Relaxed surfaces of SrBaLi2P2 (P-3m1)

Miller indices refer to the conventional cell with roughly a = 4.4 Å, c = 8.4 Å. A slab's termination, or an adsorbate's site, needn't be the most stable one. Unless it was free, the lattice is the bulk crystal's, which may come from another functional.

A (10-11) slab (8 Ba, 16 Li, 16 P and 8 Sr atoms), relaxed in r2SCAN:
48
Lattice="8.8993 0 0 2.2248 9.2021 0 0 0 29.7974" pbc="T T F"
Sr 0.065 0.131 8.241
Li 4.568 6.855 8.47
Li 8.765 7.117 8.511
P 2.231 6.524 9.286
Li 4.437 0.101 9.494
P 6.677 6.492 9.518
Ba 4.471 3.667 9.625
Ba 8.895 3.95 9.636
P 6.767 1.301 9.808
P 2.154 1.376 9.853
Li 8.9 0.789 11.165
Sr 4.53 7.73 11.495
Sr 8.825 7.727 11.555
Li 2.25 5.426 11.685
Li 6.662 5.372 11.78
P 8.906 4.722 12.792
P 4.448 4.769 12.822
Ba 6.551 2.147 13.07
Ba 2.346 2.163 13.061
P 2.223 8.884 13.463
P 6.677 8.792 13.566
Li 4.451 8.223 14.617
Li 8.896 8.375 14.728
Sr 2.181 5.973 14.86
Sr 6.718 5.976 14.938
Li 8.903 3.574 15.069
Li 4.448 3.727 15.18
P 2.222 3.157 16.231
P 6.677 3.065 16.334
Ba 4.329 0.584 16.737
Ba 9.023 0.6 16.728
P 4.451 7.18 16.976
P 8.892 7.228 17.005
Li 2.238 6.577 18.018
Li 6.649 6.524 18.113
Sr 8.974 4.222 18.242
Sr 4.369 4.219 18.303
Li 6.674 1.958 18.633
P 4.521 1.371 19.944
P 8.807 1.446 19.989
Ba 8.904 7.999 20.161
Ba 4.429 8.283 20.172
Li 2.238 2.646 20.303
P 2.222 5.457 20.28
P 6.668 5.425 20.512
Li 9.034 4.832 21.286
Li 4.331 5.094 21.327
Sr 6.61 2.616 21.556

A (10-11) slab (4 Ba, 8 Li, 8 P and 4 Sr atoms), relaxed in r2SCAN with the first 9 atoms held:
24
Lattice="4.4497 0 0 2.2248 9.2021 0 0 0 29.4239" pbc="T T F"
P 4.45 4.727 12.909
Ba 2.225 2.18 13.149
P 2.225 8.836 13.389
Li 4.45 8.232 14.525
Sr 2.225 5.975 14.899
Li 4.45 3.717 15.272
P 2.225 3.113 16.408
Ba 4.45 0.567 16.648
P 4.45 7.223 16.889
Li 4.45 6.616 8.212
Sr 2.225 9.187 8.157
P 2.225 6.372 9.353
Ba 4.45 3.816 9.746
P 2.225 1.258 9.84
Li 4.45 0.691 11.145
Sr 4.45 7.602 11.437
Li 2.225 5.382 11.824
Li 2.225 6.485 18.043
Sr 4.45 4.105 18.39
P 4.45 1.28 19.922
Ba 4.45 8.082 20.214
Li 2.225 2.523 20.318
P 2.225 5.329 20.322
Li 4.45 4.619 21.399

A (0001) slab (4 Ba, 8 Li, 8 P and 4 Sr atoms), relaxed in r2SCAN with the first 10 atoms held:
24
Lattice="4.4497 0 0 0 7.707 0 0 0 32.5127" pbc="T T F"
Li 2.225 1.285 13.972
P 0 2.569 14.045
Li 0 5.138 13.972
P 2.225 6.423 14.045
Ba 0 0 16.256
Ba 2.225 3.854 16.256
P 2.225 1.285 18.468
Li 0 2.569 18.541
P 0 5.138 18.468
Li 2.225 6.423 18.541
Ba 0 7.461 8.294
Li 0 2.833 9.658
P 2.225 1.178 9.913
P 0 5.22 10.332
Li 2.225 6.285 10.349
Sr 2.225 3.777 12.013
Sr 0 0.052 12.12
Sr 2.225 3.801 20.393
Sr 0 0.076 20.499
Li 0 5.275 22.164
P 2.225 6.34 22.181
P 0 2.675 22.6
Li 2.225 1.021 22.855
Ba 2.225 4.099 24.219

A (01-11) slab (8 Ba, 16 Li, 16 P and 8 Sr atoms), relaxed in r2SCAN:
48
Lattice="8.8993 0 0 -2.2248 9.2021 0 0 0 29.7974" pbc="T T F"
Ba 0.048 3.59 8.106
Li 6.548 6.235 8.341
Li 2.293 6.44 8.337
P -0.025 6.614 9.212
Li 4.448 3.48 9.415
P 4.437 6.698 9.391
Sr 6.657 9.087 9.69
Sr 4.492 0.161 9.757
P 2.155 2.233 9.88
P 6.77 2.289 9.862
Li 0.013 2.629 11.275
Ba 6.635 5.242 11.527
Ba 2.271 5.256 11.462
Li 0.012 7.894 11.55
Li 4.447 7.874 11.65
P 6.678 8.499 12.7
P 2.227 8.416 12.758
Sr 2.394 1.639 13.043
Sr 6.505 1.644 13.027
P 0.005 3.829 13.552
P 4.449 3.997 13.639
Li 2.217 4.43 14.721
Li -0.002 0.677 14.877
Li 6.677 4.164 14.921
Ba -0.064 7.022 14.854
Ba 4.513 7.021 14.943
Li 4.457 0.411 15.076
P 2.225 0.844 16.159
P 6.669 1.012 16.246
Sr 0.169 3.197 16.77
Sr 4.281 3.202 16.754
P 2.223 5.627 17.04
P 6.671 5.544 17.098
Li 0.003 6.169 18.147
Li 4.438 6.149 18.247
Ba 2.179 8.788 18.336
Ba 6.714 8.802 18.27
Li 6.662 2.212 18.522
P -0.096 2.553 19.935
P 4.52 2.608 19.917
Sr 2.182 4.68 20.04
Sr 6.692 4.956 20.108
Li 2.227 1.361 20.383
P 0.012 7.345 20.406
P 4.475 7.429 20.586
Li 2.156 7.603 21.46
Li 6.801 7.808 21.457
Ba 6.627 1.251 21.691

A (01-12) slab (5 Ba, 10 Li, 10 P and 5 Sr atoms), relaxed in r2SCAN:
30
Lattice="4.4497 0 0 0 11.3678 0 0 0 28.3402" pbc="T T F"
Li 2.225 5.889 7.871
Sr 2.225 8.99 8.334
P 0 10.989 8.486
Ba 0 2.822 8.644
P 0 6.324 8.755
Li 2.225 0.457 9.218
Li 0 8.421 10.516
P 2.225 2.404 10.896
Ba 2.225 5.787 11.246
Sr 0 11.338 11.461
P 2.225 9.033 11.742
Li 0 3.219 11.931
Li 2.225 10.785 13.667
P 0 4.923 13.753
Sr 2.225 2.613 14.17
Ba 0 8.296 14.17
P 0 0.302 14.588
Li 2.225 5.808 14.674
Li 0 2.006 16.409
P 2.225 7.56 16.598
Sr 0 5.255 16.879
Ba 2.225 10.806 17.094
P 2.225 2.821 17.444
Li 0 8.172 17.824
Li 2.225 4.768 19.122
P 0 10.269 19.585
Ba 0 2.403 19.696
P 0 5.604 19.854
Sr 2.225 7.602 20.007
Li 2.225 10.704 20.47
